Relaxed structures from a DFT study of As on B's site next to interstitial H in BAs (F-43m)

They can include metastable forms and reference structures, such as a clean host or a free molecule. Learned potentials proposed many of the starting structures, and made any amorphous part.

A periodic cell (As129B127H, charge +1), relaxed in r2SCAN:
257
Lattice="-9.569 9.569 9.569 9.569 -9.569 9.569 9.569 9.569 -9.569" pbc="T T T"
As 8.383 8.374 -8.366
B 9.575 7.174 -7.17
B 7.208 9.565 -7.136
As 8.372 5.98 -5.98
As 5.977 8.375 -5.965
B 4.789 4.772 -4.771
B 9.568 4.785 -4.784
B 7.179 7.174 -4.78
B 4.782 9.571 -4.773
As 3.59 3.584 -3.582
As 8.365 3.592 -3.591
As 13.149 3.616 -3.613
As 5.979 5.98 -3.585
As 10.76 5.987 -3.591
As 3.585 8.371 -3.581
As 8.372 8.373 -3.585
As 5.982 10.767 -3.581
As 3.59 13.158 -3.582
B 4.785 2.39 -2.389
B 9.556 2.397 -2.395
B 14.356 2.432 -2.424
B 2.395 4.785 -2.391
B 7.174 4.786 -2.39
B 11.955 4.796 -2.395
B 4.784 7.176 -2.389
B 9.566 7.179 -2.39
B 2.392 9.567 -2.389
B 7.176 9.568 -2.389
B 4.785 11.96 -2.389
B 2.397 14.349 -2.389
As 13.006 1.346 -1.312
As 3.59 1.195 -1.196
As 8.365 1.198 -1.198
As 1.201 3.591 -1.197
As 5.978 3.589 -1.196
As 10.731 3.622 -1.201
As 3.588 5.981 -1.195
As 8.362 5.99 -1.196
As 1.195 8.373 -1.195
As 5.979 8.373 -1.194
As 3.595 10.758 -1.194
As 8.371 10.764 -1.195
As 1.218 13.134 -1.194
B 9.556 0.002 0.002
B 2.393 2.392 -0.002
B 7.172 2.391 -0.001
B 11.909 2.444 0.018
B 0.011 4.798 -0.005
B 4.783 4.784 -0.001
B 9.55 4.802 0.003
B 2.394 7.18 -0.001
B 7.172 7.18 0.001
B -0.001 9.568 0.001
B 4.787 9.566 0
B 2.405 11.947 0.001
B 7.173 11.959 -0.001
B 0.044 14.309 0.015
As 3.59 -1.196 1.196
As 8.365 -1.198 1.198
As 1.199 1.196 1.196
As 5.977 1.189 1.189
As 10.743 1.201 1.201
As -1.172 3.616 1.204
As 3.587 3.586 1.193
As 8.366 3.589 1.193
As 13.151 3.609 1.201
As 1.199 5.987 1.193
As 5.978 5.98 1.194
As 10.763 5.987 1.193
As 3.588 8.373 1.194
As 8.372 8.374 1.194
As 1.197 10.762 1.196
As 5.98 10.764 1.194
As -1.192 13.147 1.2
As 3.59 13.155 1.196
As 1.205 15.544 1.2
As 13.006 -1.312 1.346
As 15.664 1.346 1.346
B 4.785 -2.389 2.39
B 9.556 -2.395 2.397
B 14.356 -2.424 2.433
B 2.393 -0.002 2.392
B 7.172 -0.002 2.392
B 11.909 0.018 2.444
B 0.007 2.395 2.395
B 4.782 2.378 2.379
B 9.558 2.398 2.399
B 14.335 2.444 2.444
B -2.391 4.796 2.397
B 2.388 4.785 2.386
B 7.172 4.78 2.386
B 11.954 4.794 2.399
B -0.002 7.178 2.389
B 4.78 7.175 2.388
B 9.573 7.18 2.386
B 2.391 9.567 2.391
B 7.177 9.572 2.388
B -0.001 11.954 2.395
B 4.785 11.961 2.391
B -2.391 14.346 2.399
B 2.398 14.354 2.395
As 3.59 -3.582 3.584
As 8.365 -3.591 3.592
As 13.149 -3.613 3.616
As 1.201 -1.197 3.591
As 5.978 -1.196 3.589
As 10.731 -1.201 3.622
As -1.172 1.204 3.616
As 3.587 1.193 3.586
As 8.366 1.193 3.59
As 13.151 1.201 3.609
As -3.584 3.622 3.622
As 1.2 3.59 3.591
As 5.977 3.565 3.566
As 10.761 3.591 3.591
As -1.194 5.987 3.592
As 3.584 5.975 3.578
As 8.376 5.976 3.575
As -3.589 8.374 3.589
As 1.192 8.372 3.583
As 5.981 8.372 3.577
As -1.203 10.762 3.584
As 3.587 10.765 3.585
As -3.588 13.151 3.591
As 1.193 13.159 3.584
B 4.769 4.74 4.74
B 4.789 -4.771 4.772
B 9.568 -4.784 4.785
B 2.395 -2.391 4.785
B 7.174 -2.39 4.786
B 11.955 -2.395 4.796
B 0.011 -0.006 4.798
B 4.783 -0.001 4.784
B 9.55 0.003 4.803
B -2.391 2.397 4.796
B 2.388 2.385 4.785
B 7.172 2.386 4.78
B 11.954 2.398 4.794
B -4.789 4.802 4.803
B -0.001 4.785 4.785
B 9.567 4.786 4.786
B -2.395 7.179 4.786
B 2.385 7.174 4.777
B 7.18 7.173 4.755
B -4.785 9.57 4.784
B -0.014 9.563 4.772
B 4.784 9.568 4.778
B -2.394 11.958 4.785
B 2.389 11.964 4.776
As 5.961 5.912 5.913
As 8.44 8.392 5.913
As 8.372 -5.98 5.98
As 5.979 -3.585 5.98
As 10.76 -3.591 5.988
As 3.588 -1.195 5.981
As 8.362 -1.196 5.99
As 1.199 1.193 5.987
As 5.978 1.194 5.98
As 10.763 1.193 5.987
As -1.194 3.592 5.988
As 3.584 3.578 5.975
As 8.376 3.575 5.976
As -3.589 5.99 5.99
As 1.195 5.98 5.98
As 10.778 5.976 5.976
As -5.979 8.374 5.98
As -1.201 8.373 5.98
As 3.58 8.374 5.969
As -3.59 10.764 5.981
As 1.168 10.773 5.956
As 5.978 10.772 5.969
B 4.738 7.105 7.106
H 7.211 7.142 7.142
B 2.351 9.565 7.145
B 7.247 9.614 7.106
B 9.575 -7.171 7.174
B 7.179 -4.78 7.174
B 4.784 -2.39 7.176
B 9.566 -2.39 7.179
B 2.394 -0.002 7.18
B 7.172 0.001 7.181
B -0.002 2.389 7.178
B 4.78 2.387 7.175
B 9.572 2.386 7.18
B -2.395 4.786 7.179
B 2.385 4.777 7.174
B 7.18 4.755 7.173
B -4.786 7.18 7.181
B -0.006 7.174 7.174
B 9.598 7.173 7.173
B -7.173 9.572 7.175
B -2.396 9.568 7.176
As 6.331 8.021 8.022
As 8.383 -8.366 8.375
As 5.977 -5.966 8.375
As 3.586 -3.581 8.371
As 8.372 -3.585 8.373
As 1.195 -1.195 8.373
As 5.979 -1.195 8.373
As 3.588 1.194 8.373
As 8.372 1.194 8.375
As -3.589 3.589 8.375
As 1.193 3.582 8.372
As 5.981 3.577 8.372
As 8.44 5.912 8.392
As -5.979 5.98 8.375
As -1.201 5.98 8.374
As 3.58 5.969 8.375
As -8.362 8.372 8.372
As -3.591 8.373 8.373
As 1.18 8.375 8.375
As 4.846 9.506 9.507
B 7.208 -7.137 9.566
B 4.782 -4.773 9.571
B 2.392 -2.389 9.568
B 7.176 -2.39 9.568
B -0.001 0.001 9.568
B 4.787 0 9.566
B 2.391 2.391 9.567
B 7.177 2.387 9.572
B -4.785 4.784 9.57
B -0.014 4.772 9.564
B 4.785 4.778 9.568
B 2.351 7.145 9.566
B 7.247 7.105 9.615
B -7.173 7.175 9.572
B -2.396 7.176 9.568
B -9.564 9.568 9.568
B -4.786 9.566 9.566
As 5.982 -3.581 10.767
As 3.595 -1.194 10.758
As 8.371 -1.195 10.764
As 1.197 1.196 10.762
As 5.98 1.194 10.765
As -1.203 3.584 10.762
As 3.587 3.584 10.765
As -3.59 5.981 10.764
As 1.168 5.956 10.773
As 5.978 5.969 10.772
B 2.405 0.001 11.948
B 4.785 -2.389 11.961
B 7.173 -0.002 11.959
B -0.001 2.395 11.955
B 4.785 2.391 11.961
B -2.394 4.785 11.958
B 2.389 4.776 11.964
As 1.218 -1.194 13.135
As -1.192 1.2 13.147
As 3.59 -3.582 13.159
As 3.59 1.196 13.155
As -3.588 3.591 13.152
As 1.193 3.584 13.16
B 2.397 -2.389 14.349
B 0.044 0.014 14.309
B -2.391 2.398 14.346
B 2.398 2.395 14.354
As 1.205 1.2 15.544

A periodic cell (As129B127H, net moment 1 μB), relaxed in r2SCAN:
257
Lattice="-9.569 9.569 9.569 9.569 -9.569 9.569 9.569 9.569 -9.569" pbc="T T T"
As 8.168 8.168 -8.119
B 9.577 7.122 -7.103
B 7.121 9.578 -7.103
As 8.368 5.936 -5.936
As 5.935 8.369 -5.936
B 4.782 4.783 -4.781
B 9.57 4.757 -4.756
B 7.17 7.171 -4.77
B 4.756 9.571 -4.756
As 3.587 3.588 -3.585
As 8.372 3.574 -3.572
As 13.146 3.595 -3.592
As 5.975 5.976 -3.578
As 10.762 5.98 -3.583
As 3.573 8.373 -3.572
As 8.37 8.371 -3.583
As 5.979 10.763 -3.583
As 3.594 13.147 -3.592
B 4.79 2.395 -2.391
B 9.568 2.384 -2.383
B 14.336 2.401 -2.399
B 2.394 4.791 -2.391
B 7.178 4.782 -2.387
B 11.955 4.789 -2.39
B 4.781 7.179 -2.387
B 9.567 7.177 -2.389
B 2.383 9.569 -2.383
B 7.176 9.568 -2.389
B 4.788 11.956 -2.39
B 2.4 14.337 -2.399
As 3.599 1.202 -1.193
As 8.373 1.192 -1.192
As 13.152 1.199 -1.197
As 1.201 3.6 -1.193
As 5.983 3.591 -1.193
As 10.762 3.588 -1.194
As 3.59 5.985 -1.193
As 8.372 5.981 -1.194
As 1.191 8.374 -1.192
As 5.98 8.373 -1.194
As 3.587 10.764 -1.194
As 1.198 13.153 -1.198
B 4.791 0 0.001
B 14.344 0.001 0.002
B 2.419 2.42 0.006
B 7.177 2.392 0.001
B 11.958 2.393 0
B -0.001 4.792 0.001
B 4.799 4.8 0.002
B 9.567 4.785 0.001
B 2.391 7.179 0.001
B 7.18 7.181 0.002
B 4.783 9.568 0.001
B 9.567 9.568 0.001
B 2.392 11.959 0
B 0 14.345 0.002
As 3.599 -1.194 1.202
As 8.373 -1.192 1.193
As 13.152 -1.198 1.199
As 5.983 1.198 1.198
As 10.763 1.192 1.193
As 15.543 1.199 1.199
As -1.195 3.6 1.202
As 3.607 3.609 1.195
As 8.372 3.587 1.196
As 13.152 3.591 1.195
As 1.197 5.984 1.198
As 5.987 5.988 1.196
As 10.763 5.982 1.196
As -1.194 8.374 1.193
As 3.586 8.373 1.196
As 8.373 8.374 1.196
As 1.191 10.764 1.192
As 5.98 10.764 1.195
As -1.199 13.153 1.199
As 3.59 13.153 1.195
As 1.198 15.544 1.199
As 1.296 1.297 1.297
B 4.79 -2.392 2.395
B 9.568 -2.384 2.384
B 14.336 -2.399 2.402
B 2.419 0.006 2.42
B 7.177 0 2.392
B 11.958 0 2.393
B 0.005 2.42 2.42
B 4.787 2.394 2.394
B 9.568 2.384 2.384
B 14.349 2.394 2.395
B -2.393 4.791 2.395
B 2.393 4.788 2.394
B 7.176 4.785 2.391
B 11.959 4.782 2.389
B -0.001 7.179 2.392
B 4.784 7.178 2.391
B 9.567 7.176 2.391
B -2.385 9.569 2.384
B 2.383 9.569 2.384
B 7.175 9.568 2.391
B -0.001 11.959 2.393
B 4.781 11.96 2.389
B -2.4 14.337 2.402
B 2.393 14.35 2.395
As 3.587 -3.585 3.588
As 8.372 -3.573 3.574
As 13.146 -3.592 3.596
As 1.201 -1.194 3.6
As 5.983 -1.193 3.591
As 10.762 -1.194 3.589
As -1.195 1.202 3.6
As 3.607 1.194 3.609
As 8.372 1.195 3.587
As 13.152 1.194 3.591
As -3.586 3.588 3.588
As 1.193 3.609 3.609
As 5.982 3.59 3.59
As 10.763 3.574 3.574
As -1.194 5.985 3.591
As 3.589 5.983 3.59
As 8.372 5.977 3.585
As -3.574 8.373 3.574
As 1.194 8.373 3.587
As 5.976 8.374 3.585
As -1.196 10.764 3.589
As 3.573 10.764 3.574
As -3.593 13.147 3.596
As 1.193 13.153 3.591
B 4.782 -4.781 4.783
B 9.57 -4.756 4.757
B 2.394 -2.392 4.791
B 7.178 -2.387 4.782
B 11.955 -2.39 4.789
B -0.001 0 4.792
B 4.799 0.002 4.8
B 9.567 0.001 4.785
B -2.393 2.395 4.791
B 2.393 2.394 4.788
B 7.176 2.391 4.785
B 11.959 2.389 4.782
B -4.782 4.783 4.783
B 0.001 4.8 4.8
B 4.785 4.786 4.787
B 9.567 4.758 4.758
B -2.388 7.179 4.782
B 2.389 7.178 4.785
B 7.177 7.178 4.78
B -4.758 9.571 4.758
B 0 9.568 4.785
B 4.757 9.569 4.758
B -2.391 11.956 4.789
B 2.388 11.96 4.782
As 8.368 -5.937 5.936
As 10.775 5.935 5.935
As -5.938 8.369 5.936
As 5.934 10.777 5.935
As 5.975 -3.578 5.977
As 10.762 -3.583 5.98
As 3.59 -1.193 5.985
As 8.372 -1.194 5.982
As 1.197 1.198 5.984
As 5.987 1.195 5.989
As 10.763 1.195 5.982
As -1.194 3.591 5.985
As 3.589 3.59 5.983
As 8.372 3.584 5.978
As -3.579 5.976 5.977
As 1.194 5.988 5.989
As 5.982 5.984 5.984
As -1.195 8.374 5.982
As 3.583 8.374 5.978
As 8.376 8.377 5.972
As -3.584 10.763 5.98
As 1.194 10.764 5.982
B 9.577 -7.103 7.122
B 9.589 7.12 7.121
B -7.104 9.579 7.122
B 7.119 9.59 7.121
B 7.17 -4.77 7.171
B 4.781 -2.387 7.179
B 9.567 -2.389 7.177
B 2.391 0 7.179
B 7.18 0.001 7.181
B -0.001 2.392 7.179
B 4.784 2.391 7.178
B 9.567 2.391 7.176
B -2.388 4.782 7.179
B 2.389 4.785 7.178
B 7.177 4.78 7.178
B -4.771 7.171 7.171
B 0 7.181 7.181
B 4.779 7.178 7.178
B -2.391 9.568 7.177
B 2.39 9.568 7.176
As 8.167 -8.119 8.169
As -8.121 8.169 8.169
As 5.935 -5.937 8.369
As 3.573 -3.573 8.374
As 8.37 -3.584 8.372
As 1.191 -1.193 8.374
As 5.98 -1.194 8.374
As -1.194 1.192 8.374
As 3.586 1.195 8.374
As 8.373 1.196 8.374
As -3.574 3.574 8.374
As 1.194 3.587 8.374
As 5.976 3.584 8.374
As -5.938 5.936 8.369
As -1.195 5.981 8.374
As 3.583 5.977 8.374
As 8.376 5.972 8.377
As -3.585 8.371 8.372
As 1.195 8.374 8.374
As 5.971 8.377 8.377
H 8.473 8.474 8.475
As 9.378 9.379 9.379
B 7.121 -7.103 9.579
B 4.756 -4.756 9.571
B 2.383 -2.384 9.57
B 7.176 -2.389 9.568
B 4.783 0.001 9.569
B 9.567 0.001 9.568
B -2.385 2.384 9.569
B 2.383 2.384 9.569
B 7.175 2.391 9.569
B -4.758 4.757 9.571
B 0 4.784 9.569
B 4.757 4.758 9.569
B -7.104 7.122 9.579
B 7.119 7.12 9.59
B -2.391 7.177 9.568
B 2.39 7.176 9.569
B -0.001 9.568 9.568
As 5.979 -3.583 10.763
As 3.587 -1.194 10.764
As 1.191 1.192 10.764
As 5.98 1.195 10.764
As -1.196 3.588 10.764
As 3.573 3.574 10.765
As 5.934 5.935 10.777
As -3.584 5.98 10.763
As 1.194 5.982 10.764
B 4.788 -2.39 11.957
B 2.392 0 11.959
B -0.001 2.393 11.959
B 4.781 2.389 11.96
B -2.391 4.789 11.956
B 2.388 4.782 11.96
As 3.594 -3.592 13.148
As -3.593 3.595 13.148
As 1.198 -1.198 13.153
As -1.199 1.199 13.153
As 3.59 1.195 13.153
As 1.193 3.591 13.153
B 2.4 -2.399 14.338
B 0 0.001 14.346
B -2.4 2.401 14.338
B 2.393 2.394 14.351
As 1.198 1.199 15.544

A periodic cell (As129B127H, charge -1), relaxed in r2SCAN:
257
Lattice="-9.569 9.569 9.569 9.569 -9.569 9.569 9.569 9.569 -9.569" pbc="T T T"
As 8.147 8.148 -8.107
B 9.574 7.123 -7.105
B 7.122 9.575 -7.105
As 8.371 5.938 -5.938
As 5.937 8.372 -5.938
B 4.782 4.783 -4.781
B 9.569 4.755 -4.754
B 7.17 7.171 -4.772
B 4.755 9.57 -4.755
As 3.586 3.587 -3.584
As 8.373 3.573 -3.571
As 13.148 3.594 -3.591
As 5.976 5.978 -3.579
As 10.762 5.98 -3.584
As 3.572 8.374 -3.572
As 8.371 8.372 -3.586
As 5.979 10.763 -3.584
As 3.593 13.149 -3.591
B 4.788 2.394 -2.389
B 9.568 2.383 -2.382
B 14.339 2.4 -2.398
B 2.392 4.789 -2.389
B 7.177 4.782 -2.386
B 11.955 4.789 -2.39
B 4.781 7.179 -2.387
B 9.567 7.178 -2.39
B 2.382 9.569 -2.383
B 7.177 9.568 -2.39
B 4.788 11.956 -2.39
B 2.399 14.34 -2.398
As 3.591 1.204 -1.193
As 8.373 1.192 -1.192
As 13.154 1.197 -1.197
As 1.203 3.593 -1.193
As 5.983 3.592 -1.193
As 10.763 3.588 -1.194
As 3.59 5.984 -1.193
As 8.373 5.982 -1.194
As 1.191 8.374 -1.192
As 5.981 8.374 -1.195
As 3.587 10.764 -1.194
As 1.196 13.155 -1.197
B 4.786 0.001 0.001
B 9.569 -0.001 -0.001
B 14.349 0 0
B 2.423 2.424 0.016
B 7.176 2.391 0.001
B 11.959 2.392 0
B -0.001 4.787 0.001
B 4.803 4.804 0.004
B 9.567 4.784 0.001
B 2.39 7.178 0
B 7.182 7.183 0.002
B 4.783 9.569 0.001
B 9.567 9.568 0.001
B 2.391 11.96 0
B -0.001 14.351 0
As 3.592 -1.194 1.204
As 8.373 -1.192 1.192
As 13.154 -1.197 1.198
As 5.981 1.197 1.198
As 10.763 1.192 1.192
As 15.549 1.2 1.2
As -1.195 3.593 1.204
As 3.61 3.611 1.193
As 8.372 3.586 1.195
As 13.152 3.591 1.195
As 1.196 5.982 1.198
As 5.989 5.991 1.194
As 10.763 5.982 1.196
As -1.193 8.374 1.192
As 3.585 8.373 1.195
As 8.374 8.375 1.196
As 1.191 10.765 1.192
As 5.981 10.764 1.196
As -1.199 13.155 1.198
As 3.59 13.153 1.195
As 1.199 15.55 1.2
As 1.318 1.319 1.32
B 4.788 -2.39 2.394
B 9.568 -2.383 2.384
B 14.339 -2.399 2.4
B 2.423 0.015 2.424
B 7.176 0 2.391
B 11.959 -0.001 2.392
B 0.014 2.424 2.424
B 4.787 2.395 2.395
B 9.568 2.383 2.383
B 14.35 2.393 2.393
B -2.39 4.79 2.394
B 2.393 4.788 2.395
B 7.177 4.785 2.39
B 11.959 4.782 2.389
B -0.001 7.178 2.391
B 4.783 7.178 2.39
B 9.567 7.176 2.392
B -2.384 9.569 2.384
B 2.381 9.569 2.383
B 7.175 9.568 2.392
B -0.002 11.96 2.392
B 4.781 11.96 2.389
B -2.4 14.34 2.4
B 2.392 14.351 2.393
As 3.586 -3.585 3.588
As 8.373 -3.572 3.573
As 13.148 -3.591 3.594
As 1.203 -1.194 3.593
As 5.983 -1.193 3.592
As 10.763 -1.195 3.588
As -1.195 1.204 3.593
As 3.61 1.193 3.611
As 8.372 1.195 3.587
As 13.152 1.195 3.591
As -3.586 3.587 3.588
As 1.192 3.611 3.611
As 5.982 3.589 3.589
As 10.762 3.573 3.573
As -1.194 5.984 3.592
As 3.588 5.983 3.589
As 8.372 5.976 3.584
As -3.573 8.375 3.574
As 1.193 8.373 3.587
As 5.975 8.373 3.584
As -1.196 10.764 3.588
As 3.572 10.763 3.573
As -3.592 13.149 3.594
As 1.194 13.153 3.591
B 4.782 -4.781 4.783
B 9.569 -4.755 4.756
B 2.392 -2.39 4.79
B 7.177 -2.387 4.782
B 11.955 -2.391 4.79
B 0 0 4.787
B 4.803 0.003 4.804
B 9.567 0.001 4.785
B -2.39 2.393 4.79
B 2.393 2.394 4.788
B 7.177 2.39 4.785
B 11.959 2.389 4.782
B -4.782 4.783 4.783
B 0.002 4.804 4.804
B 4.785 4.786 4.786
B 9.568 4.755 4.755
B -2.388 7.179 4.782
B 2.389 7.178 4.785
B 7.177 7.178 4.778
B -4.756 9.57 4.756
B -0.001 9.569 4.785
B 4.754 9.569 4.755
B -2.392 11.957 4.79
B 2.388 11.96 4.782
As 8.371 -5.939 5.938
As 10.771 5.936 5.936
As -5.94 8.372 5.939
As 5.934 10.772 5.936
As 5.977 -3.58 5.978
As 10.762 -3.584 5.98
As 3.591 -1.193 5.985
As 8.373 -1.195 5.982
As 1.196 1.197 5.982
As 5.989 1.194 5.991
As 10.762 1.196 5.982
As -1.194 3.592 5.985
As 3.588 3.589 5.983
As 8.372 3.583 5.976
As -3.581 5.978 5.978
As 1.193 5.991 5.991
As 5.982 5.983 5.983
As -1.196 8.374 5.983
As 3.582 8.373 5.976
As 8.37 8.372 5.976
As -3.585 10.764 5.98
As 1.195 10.764 5.982
B 9.574 -7.105 7.123
B 9.585 7.119 7.12
B -7.107 9.575 7.124
B 7.118 9.586 7.12
B 7.17 -4.772 7.172
B 4.781 -2.387 7.179
B 9.567 -2.391 7.178
B 2.39 0 7.178
B 7.182 0.002 7.183
B -0.001 2.391 7.178
B 4.783 2.39 7.178
B 9.567 2.392 7.177
B -2.388 4.782 7.179
B 2.389 4.785 7.178
B 7.177 4.777 7.178
B -4.773 7.171 7.172
B 0 7.183 7.183
B 4.776 7.178 7.178
B -2.392 9.568 7.178
B 2.391 9.568 7.177
As 8.147 -8.107 8.148
As -8.109 8.148 8.149
As 5.937 -5.939 8.372
As 3.572 -3.572 8.375
As 8.371 -3.586 8.373
As 1.191 -1.192 8.374
As 5.981 -1.195 8.374
As -1.193 1.192 8.374
As 3.585 1.195 8.373
As 8.374 1.196 8.375
As -3.573 3.573 8.375
As 1.193 3.586 8.373
As 5.975 3.583 8.373
As -5.94 5.938 8.372
As -1.196 5.982 8.374
As 3.582 5.976 8.373
As 8.37 5.975 8.372
As -3.587 8.372 8.373
As 1.195 8.375 8.375
As 5.974 8.372 8.372
H 8.473 8.475 8.475
As 9.379 9.381 9.381
B 7.122 -7.105 9.576
B 4.755 -4.755 9.57
B 2.382 -2.383 9.569
B 7.177 -2.391 9.569
B 4.783 0.001 9.569
B 9.567 0.001 9.568
B -2.384 2.383 9.569
B 2.381 2.382 9.57
B 7.175 2.392 9.569
B -4.756 4.755 9.57
B -0.001 4.784 9.569
B 4.754 4.755 9.569
B -7.106 7.123 9.576
B 7.118 7.119 9.587
B -2.392 7.178 9.569
B 2.391 7.176 9.569
As 5.979 -3.584 10.764
As 3.587 -1.194 10.765
As 1.191 1.192 10.765
As 5.981 1.196 10.764
As -1.196 3.588 10.765
As 3.572 3.573 10.763
As 5.934 5.935 10.772
As -3.585 5.98 10.764
As 1.195 5.982 10.764
B 4.788 -2.39 11.957
B 2.391 -0.001 11.961
B -0.002 2.392 11.961
B 4.781 2.389 11.96
B -2.392 4.789 11.957
B 2.388 4.782 11.96
As 3.593 -3.591 13.149
As -3.592 3.594 13.149
As 1.196 -1.197 13.156
As -1.199 1.197 13.156
As 3.59 1.195 13.154
As 1.194 3.591 13.154
B 2.399 -2.399 14.34
B -2.4 2.4 14.34
B -0.001 0 14.351
B 2.391 2.393 14.352
As 1.199 1.2 15.551
